Relaxed structures: amorphous SiO2/HfO2 with an oxide layer of 75% Zr and 25% Ba

Each slab has the added oxide between SiO2 below and HfO2 above. Learned potentials melted, quenched and relaxed it. DFT then relaxed only its middle, for up to 12 steps.

A slab (Ba2Hf24O110Si24Zr6), relaxed in r2SCAN:
166
Lattice="10.5 0 0 0 10.5 0 0 0 29" pbc="T T F"
O 2.104 0.169 5.214
O 1.002 2.716 5.152
O 2.278 7.878 5.173
O 9.487 4.816 5.269
O 1.642 5.239 5.28
O 3.65 2.209 5.417
O 10.461 9.365 5.476
Si 0.465 4.179 5.694
Si 2.14 1.703 5.766
Si 1.547 9.244 5.755
O 7.857 9.764 5.822
O 6.905 5.936 5.917
O 4.192 6.049 5.859
Si 2.596 6.413 5.878
O 9.032 7.354 5.859
O 5.622 3.816 6.016
Si 8.516 5.862 6.13
O 6.033 1.217 6.188
Si 9.152 8.893 6.288
Si 4.952 2.414 6.364
Si 5.515 5.344 6.531
Si 6.982 0.121 6.891
O 0.287 3.91 7.284
O 2.01 1.713 7.402
O 2.138 6.531 7.433
O 1.738 9.137 7.359
O 8.753 5.523 7.694
O 6.092 9.52 7.721
O 8.085 0.843 7.874
O 4.447 2.524 7.915
O 9.304 9.105 7.923
O 5.449 5.414 8.167
O 3.814 0.083 8.282
Si 2.284 7.912 8.256
Si 3.244 1.565 8.445
Si 9.769 4.477 8.384
O 3.886 8.082 8.504
Si 4.805 9.402 8.692
Si 9.099 10.384 8.865
O 8.895 3.252 9.005
O 0.02 5.338 9.509
O 0.167 10.494 9.497
O 1.311 7.983 9.562
Si 5.364 5.085 9.74
O 2.904 2.051 9.963
O 6.66 4.2 10.113
O 3.913 4.445 10.118
O 8.225 10.176 10.204
O 5.136 9.609 10.28
Si 8.013 3.397 10.366
Si 1.06 9.387 10.358
O 5.549 6.411 10.618
O 2.579 9.736 10.809
Si 2.927 3.406 10.889
O 7.451 2.037 11.01
O 1.367 3.844 11.097
Si 0.095 4.902 11.052
O 9.143 4.061 11.361
Si 8.045 0.629 11.507
Si 4.054 9.475 11.512
O 0.262 9.189 11.797
O 9.549 1.058 12.066
Si 5.63 6.971 12.131
O 0.149 5.946 12.205
O 4.32 7.984 12.167
O 3.525 3.271 12.407
O 7.065 7.666 12.373
O 4.069 0.005 12.738
O 7.335 10.414 12.713
Si 10.464 10.447 12.809
O 1.266 0.701 13.289
O 5.567 5.833 13.31
Ba 10.111 3.405 13.741
Zr 7.75 8.752 13.852
Si 3.128 3.614 13.959
Ba 1.255 7.065 14.049
O 1.845 4.511 14.139
O 9.693 9.842 14.126
Zr 2.898 0.115 14.367
O 3.021 2.154 14.723
O 3.191 8.634 14.82
O 6.172 9.033 14.87
O 4.322 4.119 14.978
Hf 6.125 5.11 15.081
O 8.822 7.449 15.086
O 8.162 4.79 15.203
O 9.127 1.955 15.586
O 4.395 0.287 15.888
O 1.394 10.469 16.011
Zr 9.799 0.217 16.112
O 6.306 3.166 16.075
Zr 4.722 8.661 16.062
O 5.774 6.736 16.191
Zr 4.431 2.259 16.339
Zr 9.212 6.268 16.613
O 0.641 6.684 16.638
O 8.073 10.118 16.827
Hf 8.204 3.298 16.868
O 10.126 4.144 17.097
O 2.666 2.038 17.499
O 7.691 5.119 17.697
O 3.028 8.667 17.76
O 0.1 1.35 17.913
Hf 1.768 0.006 18.039
O 5.694 8.817 18
O 0.327 8.988 17.986
O 5.324 1.533 18.058
Hf 1.235 3.434 18.212
O 4.953 5.278 18.191
Hf 6.442 6.595 18.216
Hf 6.893 0.185 18.342
O 2.17 5.192 18.309
Hf 1.685 7.15 18.314
O 8.486 7.479 18.273
O 8.005 2.032 18.455
O 3.199 0.013 19.492
Hf 9.629 8.626 19.545
Hf 4.333 8.748 19.618
O 8.395 10.257 19.608
Hf 9.563 1.502 19.726
O 2.883 3.253 19.664
O 3.262 7.04 19.742
Hf 4.259 1.804 19.785
Hf 3.875 5.015 19.78
O 0.198 3.196 19.89
O 0.466 7.133 19.913
O 5.825 7.138 20.021
O 0.443 10.46 20.016
O 5.374 3.455 20.126
O 5.688 10.443 20.058
O 2.194 1.691 21.646
O 7.441 1.687 21.634
O 7.444 5.194 21.636
O 2.195 8.683 21.645
O 7.443 8.685 21.64
O 2.197 5.188 21.652
O 4.915 1.679 21.834
O 10.17 1.689 21.835
O 4.92 5.182 21.843
O 10.171 5.186 21.84
O 4.918 8.68 21.84
O 10.169 8.687 21.834
Hf 0.788 3.437 22.134
Hf 6.031 3.431 22.118
Hf 0.789 6.937 22.131
Hf 6.037 6.932 22.128
Hf 0.786 10.436 22.125
Hf 6.032 10.432 22.123
Hf 3.45 1.678 23.23
Hf 8.697 1.686 23.219
Hf 3.453 5.179 23.236
Hf 8.698 5.186 23.223
Hf 3.45 8.678 23.231
Hf 8.701 8.686 23.222
O 2.158 3.431 23.609
O 7.406 3.438 23.585
O 2.158 6.938 23.608
O 7.408 6.937 23.602
O 9.848 6.938 23.649
O 2.159 10.435 23.597
O 7.406 10.442 23.592
O 9.847 10.436 23.648
O 4.602 3.426 23.653
O 9.846 3.435 23.655
O 4.602 6.928 23.658
O 4.601 10.428 23.656

A slab (Ba2Hf24O110Si24Zr6), relaxed in r2SCAN:
166
Lattice="10.5 0 0 0 10.5 0 0 0 29" pbc="T T F"
O 3.56 4.599 5.073
O 1.228 3.155 5.276
O 6.222 5.467 5.327
O 5.62 2.829 5.399
O 1.014 5.761 5.426
O 0.452 0.403 5.67
Si 5.069 4.354 5.72
Si 2.032 4.522 5.725
O 8.871 6.285 5.741
O 6.392 0.08 5.784
O 6.923 8.059 5.848
O 0.21 8.219 5.931
Si 7.275 6.494 6.082
Si 0.953 1.858 6.237
Si 10.4 6.647 6.227
Si 6.131 1.59 6.351
Si 10.399 9.663 6.603
Si 7.186 9.444 6.663
O 2.431 1.623 6.846
O 8.786 9.761 6.774
O 7.603 1.926 6.91
O 10.278 2.245 7.291
O 4.848 4.446 7.326
O 2.263 4.556 7.337
O 5.017 1.381 7.505
O 8.531 4.134 7.666
O 7.056 6.276 7.674
Si 8.781 2.547 7.798
O 0.083 6.417 7.837
Si 3.51 1.493 8.039
O 0.661 9.747 8.049
O 6.623 9.384 8.198
Si 3.548 4.322 8.296
Si 7.683 5.137 8.605
O 8.777 8.078 8.736
O 3.064 0.186 8.848
O 3.448 2.837 8.943
Si 9.756 6.879 9.162
O 8.406 2.275 9.329
Si 1.674 10.001 9.307
Si 7.706 9.068 9.407
O 3.882 5.276 9.529
O 6.467 4.613 9.614
O 8.82 5.663 9.608
O 8.596 10.328 9.893
O 2.16 8.606 9.977
O 1.148 0.66 10.321
Si 5.178 5.101 10.543
O 0.025 7.369 10.457
Si 8.494 1.277 10.569
O 6.981 8.507 10.709
Si 1.466 7.657 11.139
O 5.428 6.552 11.179
O 1.361 3.256 11.259
O 2.055 6.122 11.38
Si 0.794 1.706 11.527
O 9.694 1.833 11.466
O 7.258 1.28 11.626
O 4.767 4.115 11.763
Si 6.65 7.379 11.835
Ba 4.487 1.599 11.925
Si 1.361 4.758 12.034
O 7.894 6.345 11.994
O 10.337 5.237 12.27
O 1.325 8.609 12.408
O 1.194 1.04 12.938
Si 9.132 6.075 12.995
O 6.239 8.08 13.207
Si 7.705 1.044 13.257
O 2.165 4.376 13.378
O 8.872 10.45 13.44
O 9.429 7.516 13.73
O 6.188 0.605 13.752
O 8.08 2.483 13.895
Zr 0.228 9.631 13.861
Zr 4.126 4.874 13.959
O 3.742 6.819 14.136
O 8.833 5.119 14.256
O 6.019 5.479 14.258
O 5.2 2.861 14.476
Ba 0.11 2.895 14.955
Si 5.599 1.373 15.119
Zr 7.197 3.982 15.107
Zr 5.93 7.479 15.079
O 0.941 8.126 15.073
O 0.473 0.203 15.562
O 4.306 0.586 15.638
Zr 9.494 6.983 15.799
Zr 2.506 7.107 15.781
O 7.018 9.021 15.805
O 3.462 5.045 15.899
O 6.864 1.444 16.132
O 0.585 5.725 16.074
O 7.541 6.42 16.074
O 4.302 8.253 16.18
O 8.558 3.932 16.562
O 5.932 4.145 16.84
O 9.481 8.704 17.13
Hf 7.552 10.183 17.23
Hf 3.898 9.964 17.272
O 2.116 8.787 17.355
Hf 0.528 10.181 17.551
O 2.339 0.805 17.709
O 9.267 0.829 17.679
Hf 4.154 4.878 17.81
O 2.503 6.351 17.796
Hf 7.49 5.019 17.924
O 9.329 6.232 17.895
O 5.689 6.308 17.87
O 5.7 0.183 18.008
O 2.165 3.768 18.084
Hf 0.682 5.14 18.065
O 7.449 8.716 18.835
O 10.079 3.76 18.86
O 4.388 3.233 18.95
O 7.354 3.274 19.04
O 4.116 8.741 19.049
Hf 2.458 2.122 19.227
Hf 9.233 7.734 19.206
Hf 5.831 1.849 19.276
Hf 9.166 2.11 19.275
Hf 2.329 7.719 19.27
O 0.47 8.846 19.294
Hf 5.761 7.579 19.35
O 0.579 1.184 19.642
O 0.677 6.298 19.731
O 7.539 6.266 19.749
O 4.01 0.937 19.821
O 7.567 0.859 19.808
O 4.025 6.222 19.787
O 2.296 2.152 21.395
O 5.799 2.156 21.392
O 9.29 2.159 21.396
O 2.312 7.401 21.388
O 5.806 7.405 21.388
O 9.298 7.406 21.395
O 2.305 4.874 21.588
O 5.805 4.877 21.59
O 9.305 4.88 21.598
O 2.301 10.126 21.584
O 5.805 10.129 21.583
O 9.303 10.128 21.586
Hf 0.552 0.742 21.877
Hf 4.053 0.743 21.873
Hf 7.553 0.748 21.875
Hf 0.557 5.99 21.878
Hf 4.056 5.992 21.874
Hf 7.553 5.996 21.88
Hf 2.303 3.406 22.98
Hf 5.801 3.406 22.98
Hf 9.3 3.407 22.985
Hf 2.307 8.654 22.973
Hf 5.806 8.658 22.972
Hf 9.304 8.659 22.978
O 4.052 2.112 23.347
O 0.562 7.36 23.345
O 4.06 7.363 23.346
O 0.547 2.11 23.351
O 7.546 2.114 23.353
O 0.557 4.552 23.41
O 4.051 4.556 23.406
O 7.551 4.557 23.41
O 7.55 7.365 23.352
O 0.555 9.801 23.403
O 4.054 9.805 23.398
O 7.556 9.808 23.4

A slab (Ba2Hf24O110Si24Zr6), relaxed in r2SCAN:
166
Lattice="10.5 0 0 0 10.5 0 0 0 29" pbc="T T F"
O 8.038 7.598 5.079
O 9.515 9.741 5.101
O 1.297 8.131 5.164
O 1.598 0.231 5.328
O 1.614 5.299 5.281
O 8.597 4.931 5.464
O 2.584 2.646 5.578
O 6.602 9.758 5.557
Si 8.099 9.102 5.708
Si 0.568 9.525 5.662
O 4.185 0.449 6.039
Si 8.619 6.443 6.042
Si 1.216 6.733 6.005
O 0.085 3.268 6.076
Si 1.607 3.85 6.086
Si 2.69 1.112 6.161
O 10.165 6.702 6.444
Si 9.147 3.828 6.54
O 7.977 2.748 6.706
Si 5.559 10.349 6.697
O 2.138 6.81 7.34
O 8.351 9.051 7.32
O 0.426 9.484 7.288
O 6.371 1.012 7.444
O 7.773 6.522 7.415
O 2.039 4.202 7.604
O 2.243 1.185 7.73
O 9.152 0.88 7.906
Si 7.746 1.691 7.901
O 5.19 9.317 7.929
O 9.245 4.48 8.048
Si 9.56 9.828 8.076
Si 2.451 5.575 8.352
Si 8.066 5.465 8.596
O 4.051 5.562 8.598
O 6.657 4.666 8.675
Si 2.104 0.902 9.338
O 6.004 7.167 9.301
Si 5.477 5.606 9.352
Si 5.683 8.748 9.35
O 7.449 2.013 9.45
O 2.377 9.803 9.511
O 9.739 9.43 9.642
O 1.66 5.641 9.78
O 8.596 6.348 9.802
O 6.829 9.818 9.861
O 0.575 1.102 9.98
O 3.067 1.643 10.38
Si 7.204 0.781 10.468
O 4.548 8.77 10.519
Si 10.112 0.048 10.768
Si 2.983 9.104 10.827
O 5.435 5.063 10.867
O 2.058 7.828 11.092
Si 1.363 6.379 11.197
O 8.64 0.676 11.27
Si 8.699 6.623 11.407
O 6.065 1.212 11.495
O 10.326 6.546 11.639
O 7.975 5.234 11.947
O 8.067 7.937 12.017
Si 6.396 4.978 12.189
O 3.027 9.907 12.218
O 0.113 10.176 12.261
Zr 3.109 1.488 12.455
O 3.062 3.451 12.51
O 2.047 5.823 12.555
O 6.268 3.49 12.865
Si 6.127 1.897 12.998
O 5.827 6.124 13.147
Ba 5.891 8.813 13.116
Si 2.55 4.597 13.503
Zr 9.17 0.466 13.643
O 4.727 1.387 13.575
O 7.285 1.086 13.761
Ba 1.215 8.438 14.151
O 2.04 1.393 14.273
O 9.997 2.076 14.332
O 1.248 4.005 14.297
O 3.616 5.157 14.544
Si 0.964 2.517 14.862
Hf 5.468 5.703 15.115
O 9.261 9.701 15.075
O 5.565 7.675 15.301
O 3.28 9.237 15.332
O 7.217 4.833 15.464
Hf 2.875 0.592 16.366
O 1.168 2.368 16.435
O 1.068 9.973 16.425
O 4.403 2.058 16.526
O 10.316 6.325 16.627
Hf 4.192 8.098 16.735
Zr 8.587 5.237 16.832
O 4.731 5.971 16.989
Zr 9.78 9.727 17.203
O 4.401 10.009 17.417
Zr 5.662 2.573 17.932
O 9.571 3.818 17.89
O 7.643 6.671 17.864
O 2.591 7.587 18.031
O 7.856 9.176 18.005
O 7.165 1.155 18.219
O 7.11 4.243 18.245
O 2.228 1.106 18.255
O 9.9 0.841 18.39
Zr 0.81 6.485 18.375
Hf 0.715 2.606 18.48
O 1.631 4.511 18.452
O 5.326 7.947 18.567
O 10.199 8.314 18.65
Hf 5.79 5.848 18.73
Hf 5.974 9.969 18.787
O 4.627 4.029 18.914
O 4.944 1.328 19.301
Hf 8.39 7.763 19.464
O 9.669 6.012 19.572
Hf 8.56 4.288 19.848
Hf 8.453 1.136 19.858
Hf 3.022 4.571 19.934
Hf 3.168 0.704 19.972
Hf 3.442 7.968 19.95
O 9.851 2.701 20.117
O 4.383 6.163 20.163
O 2.145 2.65 20.296
O 7.197 6.118 20.325
O 1.895 6.323 20.328
O 4.567 9.629 20.264
O 7.437 9.738 20.349
O 7.277 2.691 20.385
O 2.035 9.559 20.355
O 3.167 0.922 22.011
O 8.417 0.922 22.015
O 3.164 4.422 22.013
O 8.416 4.421 22.017
O 3.167 7.922 22.01
O 8.418 7.921 22.015
O 0.638 0.922 22.203
O 5.889 0.922 22.207
O 0.637 4.423 22.208
O 5.887 4.42 22.207
O 0.638 7.922 22.207
O 5.891 7.921 22.206
Hf 1.753 2.673 22.494
Hf 7.004 2.672 22.5
Hf 1.752 6.173 22.494
Hf 7.003 6.17 22.498
Hf 1.754 9.672 22.492
Hf 7.005 9.671 22.497
Hf 4.417 0.92 23.597
Hf 9.669 0.92 23.598
Hf 4.416 4.419 23.598
Hf 9.667 4.421 23.601
Hf 4.417 7.92 23.594
Hf 9.668 7.921 23.6
O 0.315 2.67 24.021
O 3.121 2.673 23.969
O 5.563 2.671 24.024
O 8.373 2.674 23.974
O 0.314 6.172 24.022
O 3.12 6.176 23.968
O 5.562 6.169 24.02
O 8.371 6.173 23.973
O 0.315 9.672 24.02
O 3.122 9.675 23.967
O 5.564 9.67 24.02
O 8.373 9.674 23.972

A slab (Ba2Hf24O110Si24Zr6), relaxed in r2SCAN:
166
Lattice="10.5 0 0 0 10.5 0 0 0 29" pbc="T T F"
O 3.55 8.438 5.112
O 6.117 7.909 5.174
O 8.722 7.001 5.345
O 0.806 8.001 5.306
O 2.307 5.9 5.553
Si 2.321 7.546 5.734
O 5.354 0.035 5.771
O 6.654 5.325 5.814
Si 4.986 8.916 5.799
Si 7.18 6.887 5.904
O 6.625 2.439 6.176
Si 10.06 7.42 6.211
O 7.717 10.283 6.64
Si 6.469 0.862 6.696
O 0.992 3.598 6.747
Si 6.401 3.985 6.757
Si 1.484 5.181 6.802
O 0.138 6.085 6.971
O 4.889 4.062 7.326
O 2.421 7.739 7.349
O 9.618 8.591 7.262
O 7.299 7.582 7.39
O 4.834 8.659 7.405
Si 8.091 9.01 7.627
O 7.447 4.266 7.956
O 2.571 5.163 8.028
Si 1.266 2.675 8.082
O 0.709 1.144 8.194
Si 3.432 8.661 8.199
O 2.777 10.134 8.192
O 6.251 1.048 8.321
O 2.889 2.609 8.273
Si 3.678 4.028 8.393
O 5.841 6.103 9.018
O 7.877 9.569 9.114
Si 1.636 0.194 9.163
Si 7.242 5.285 9.214
O 0.526 3.463 9.328
O 8.701 6.009 9.382
Si 6.731 0.14 9.581
O 3.256 8.038 9.721
O 4.178 4.424 9.878
O 1.005 9.4 9.907
O 0.806 6.835 10.025
O 2.279 1.122 10.311
O 5.667 9.683 10.351
Si 5.223 5.582 10.541
Si 9.848 6.309 10.483
Si 1.782 8.074 10.477
O 7.324 1.174 10.656
O 6.714 4.662 10.688
Si 0.146 3.474 10.897
O 9.507 2.387 11.245
O 6.088 7.065 11.204
O 10.044 4.923 11.323
O 9.411 10.211 11.36
O 9.216 7.423 11.476
Si 8.623 1.112 11.601
Si 5.948 8.602 11.555
Si 2.321 1.757 11.777
O 1.418 3.104 11.816
O 4.324 5.708 11.995
O 1.996 8.105 12.094
Si 8.964 8.862 12.149
O 3.82 2.187 12.186
O 7.348 8.961 12.383
O 4.736 8.838 12.616
O 1.752 0.611 12.767
O 8.184 1.05 13.155
Ba 7.175 5.312 13.195
O 6.085 2.591 13.44
Zr 3.345 6.779 13.373
O 9.838 8.861 13.513
Si 4.455 2.464 13.646
Zr 1.243 9.581 13.823
O 1.673 5.939 13.889
Si 7.332 1.883 14.249
O 3.948 3.771 14.402
Zr 4.708 9.809 14.392
O 4.124 1.193 14.577
O 2.992 8.763 14.573
O 8.291 3.046 14.762
O 9.137 5.744 15.04
O 5.966 8.533 15.086
O 4.311 6.364 15.158
O 0.732 0.182 15.373
O 6.72 0.856 15.36
Hf 0.644 5.724 15.531
Ba 8.475 8.616 15.767
O 6.377 4.705 15.876
Hf 4.399 4.411 16.228
O 0.475 7.559 16.23
Hf 8.272 4.344 16.307
O 10.381 4.101 16.6
O 2.37 4.84 16.679
Zr 4.918 7.738 16.687
O 4.798 9.805 17.111
Zr 1.008 0.768 17.239
O 6.739 7.232 17.221
Hf 6.239 1.002 17.412
O 4.876 2.726 17.455
O 3.019 7.415 17.469
O 7.682 2.635 17.609
O 2.356 2.287 17.739
O 10.183 9.818 17.85
O 7.485 9.992 17.819
O 8.549 5.726 17.946
O 2.284 9.864 17.866
Hf 1.127 8.183 18.019
Hf 1.153 3.889 18.129
O 4.835 5.477 18.115
O 10.377 2.074 18.321
O 1.088 6.067 18.623
Zr 6.609 6.287 18.902
Hf 3.259 6.279 19.146
O 5.151 0.801 19.213
Hf 3.775 2.362 19.226
O 4.941 7.764 19.193
Hf 3.879 9.627 19.184
Hf 8.765 2.755 19.321
Hf 8.736 9.553 19.285
Hf 9.681 6.069 19.532
O 10.203 8.013 19.483
O 2.76 4.242 19.649
O 10.291 4.169 19.679
O 7.719 7.775 19.825
O 2.436 8.062 19.848
O 2.671 0.832 19.879
O 8.088 0.927 19.877
O 7.566 4.501 19.863
O 3.733 2.647 21.469
O 8.982 2.644 21.467
O 3.734 6.136 21.467
O 8.982 6.141 21.467
O 3.736 9.637 21.463
O 8.989 9.639 21.467
O 1.203 2.639 21.658
O 6.454 2.641 21.661
O 1.204 6.138 21.658
O 6.455 6.139 21.663
O 1.209 9.64 21.665
O 6.459 9.638 21.655
Hf 2.32 0.891 21.948
Hf 7.572 0.891 21.943
Hf 2.323 4.39 21.95
Hf 7.572 4.39 21.95
Hf 2.323 7.888 21.945
Hf 7.575 7.889 21.949
Hf 4.988 9.637 23.047
Hf 4.985 2.639 23.054
Hf 10.234 2.64 23.052
Hf 4.986 6.138 23.055
Hf 10.237 6.139 23.052
Hf 10.236 9.638 23.054
O 3.689 0.892 23.419
O 8.936 0.893 23.42
O 3.69 4.397 23.428
O 8.941 4.397 23.425
O 3.692 7.89 23.418
O 8.943 7.891 23.424
O 0.879 0.891 23.477
O 6.13 0.886 23.468
O 0.883 4.387 23.475
O 6.134 4.386 23.479
O 0.885 7.887 23.475
O 6.135 7.891 23.476

A slab (Ba2Hf24O110Si24Zr6), relaxed in r2SCAN:
166
Lattice="10.5 0 0 0 10.5 0 0 0 29" pbc="T T F"
O 10.174 3.996 5.052
O 0.719 6.55 5.12
O 10.313 9.225 5.213
O 9.475 1.37 5.443
O 7.575 3.194 5.354
O 2.319 4.42 5.431
O 6.128 1.006 5.53
O 4.923 3.544 5.705
Si 0.816 5 5.684
Si 9.132 2.937 5.761
Si 0.765 8.012 5.823
O 2.261 8.677 5.884
Si 6.217 2.586 6.031
O 4.152 6.164 5.973
Si 10.264 0.127 6.097
O 5.412 8.695 6.107
Si 3.755 4.588 6.203
O 3.888 0.28 6.283
O 1.303 0.606 6.313
Si 5.433 10.312 6.424
Si 2.505 10.096 6.686
Si 4.936 7.294 6.849
O 0.504 5.069 7.282
O 6.242 6.45 7.296
O 9.269 3.171 7.365
O 0.287 7.834 7.368
O 9.679 10.195 7.56
O 6.409 2.52 7.656
O 8.171 8.088 7.718
O 3.454 4.271 7.767
O 6.099 10.469 7.907
Si 9.75 4.507 8.15
Si 9.619 8.668 8.118
O 4.032 7.667 8.153
O 8.523 5.543 8.276
Si 7.463 6.754 8.289
O 2.544 9.824 8.278
Si 6.594 1.3 8.717
Si 2.855 3.493 9.105
O 8.125 1.26 9.216
Si 3.438 8.753 9.219
O 1.534 2.508 9.396
O 3.95 2.367 9.486
O 9.89 4.239 9.739
O 6.897 7.198 9.702
O 10.023 8.678 9.671
O 2.21 7.964 9.952
O 5.934 1.342 10.236
O 2.893 4.684 10.225
O 4.54 9.287 10.282
Si 0.918 8.784 10.527
O 1.431 10.338 10.587
Si 1.157 1.446 10.658
Si 8.499 1.431 10.802
O 10.09 1.487 10.918
Si 4.668 2.107 10.901
Si 8.994 4.327 11.134
O 5.193 5.924 11.178
Si 6.67 6.591 11.169
O 8.117 2.953 11.321
O 7.868 5.505 11.335
Si 3.954 4.942 11.453
O 7.787 0.24 11.634
O 4.742 3.515 11.674
Zr 6.009 9.787 11.798
O 0.594 7.958 11.857
O 1.949 1.934 11.995
O 4.28 1.013 12.062
O 6.567 7.866 12.149
O 10.174 4.604 12.179
Zr 1.005 6.087 12.399
O 3.04 5.588 12.616
Si 3.017 1.423 13.154
O 5.872 10.04 13.72
O 3.41 2.716 14.009
O 2.618 0.203 14.119
O 0.362 6.511 14.057
Ba 4.746 6.779 14.725
O 7.321 5.913 14.998
Si 6.147 9.962 15.353
Ba 7.621 3.464 15.577
O 7.281 8.83 15.637
O 2.267 5.044 15.701
O 2.366 8.102 15.733
Zr 3.398 3.457 15.891
Hf 1.017 6.604 15.901
O 4.783 9.198 15.921
O 6.299 0.957 15.983
O 5.044 4.547 16.072
Zr 2.817 10.01 16.085
Zr 8.178 7.107 16.201
O 10.06 8.097 16.311
O 9.826 5.305 16.391
O 3.625 1.439 16.549
O 6.454 6.761 17.716
O 1.212 10.318 17.689
O 6.289 3.118 17.929
Zr 5.234 1.295 17.959
O 9.015 3.021 17.999
O 1.038 3.094 17.962
O 3.688 3.504 18.002
O 1.062 6.604 18.02
O 3.898 6.666 18.049
O 3.749 9.888 18.041
O 6.288 10.045 18.127
Hf 5.13 4.947 18.212
O 9 6.816 18.2
O 9.153 10.224 18.15
Hf 10.328 4.803 18.291
Hf 10.34 8.493 18.302
Hf 10.386 1.412 18.443
Hf 5.143 8.364 18.381
Hf 7.664 3.111 19.549
Hf 2.477 3.171 19.562
Hf 2.503 6.628 19.557
Hf 7.686 6.657 19.647
Hf 7.714 10.149 19.603
Hf 2.506 10.194 19.578
O 6.616 1.392 19.727
O 6.585 4.934 19.66
O 1.389 8.474 19.657
O 1.31 1.373 19.849
O 3.874 1.415 19.826
O 1.367 4.886 19.769
O 6.567 8.33 19.861
O 3.91 4.948 20.02
O 9.108 4.869 19.969
O 3.905 8.378 20.048
O 9.133 1.448 20.055
O 9.132 8.456 20.051
O 2.748 3.171 21.684
O 7.999 3.173 21.688
O 2.739 6.656 21.686
O 7.989 6.657 21.688
O 2.746 10.16 21.685
O 7.998 10.16 21.686
O 0.022 3.162 21.878
O 5.273 3.166 21.881
O 0.016 6.659 21.883
O 5.265 6.665 21.887
O 0.022 10.157 21.875
O 5.268 10.161 21.882
Hf 4.158 1.415 22.17
Hf 9.409 1.409 22.168
Hf 4.152 4.913 22.173
Hf 9.399 4.909 22.174
Hf 4.152 8.412 22.174
Hf 9.404 8.408 22.171
Hf 1.49 3.161 23.266
Hf 6.741 3.165 23.271
Hf 1.485 6.657 23.27
Hf 6.736 6.662 23.274
Hf 1.488 10.157 23.266
Hf 6.739 10.162 23.268
O 2.78 1.413 23.635
O 8.032 1.414 23.635
O 2.776 4.911 23.644
O 8.026 4.913 23.649
O 2.777 8.41 23.641
O 8.029 8.41 23.639
O 0.341 1.407 23.693
O 5.592 1.413 23.696
O 0.334 4.909 23.7
O 5.585 4.913 23.702
O 0.337 8.41 23.698
O 5.587 8.417 23.704
